Relaxed crystal structures

Zr2SnO6 (P-31m), relaxed in r2SCAN:
{"group": "P-31m", "cell": {"a": 5.369, "c": 4.446}, "sites": [["Zr", "2c", "1/3", "2/3", 0], ["Sn", "1b", 0, 0, 0.5], ["O", "6k", 0.3293, 0, 0.2432]]}

PbTi2O6 (P-31m), relaxed in r2SCAN:
{"group": "P-31m", "cell": {"a": 5.091, "c": 4.578}, "sites": [["Ti", "2c", "1/3", "2/3", 0], ["Pb", "1b", 0, 0, 0.5], ["O", "6k", 0.3549, 0, 0.2288]]}

PbZr2O6 (P-31m), relaxed in r2SCAN:
{"group": "P-31m", "cell": {"a": 5.459, "c": 4.553}, "sites": [["Zr", "2c", "1/3", "2/3", 0], ["Pb", "1b", 0, 0, 0.5], ["O", "6k", 0.3408, 0, 0.2368]]}
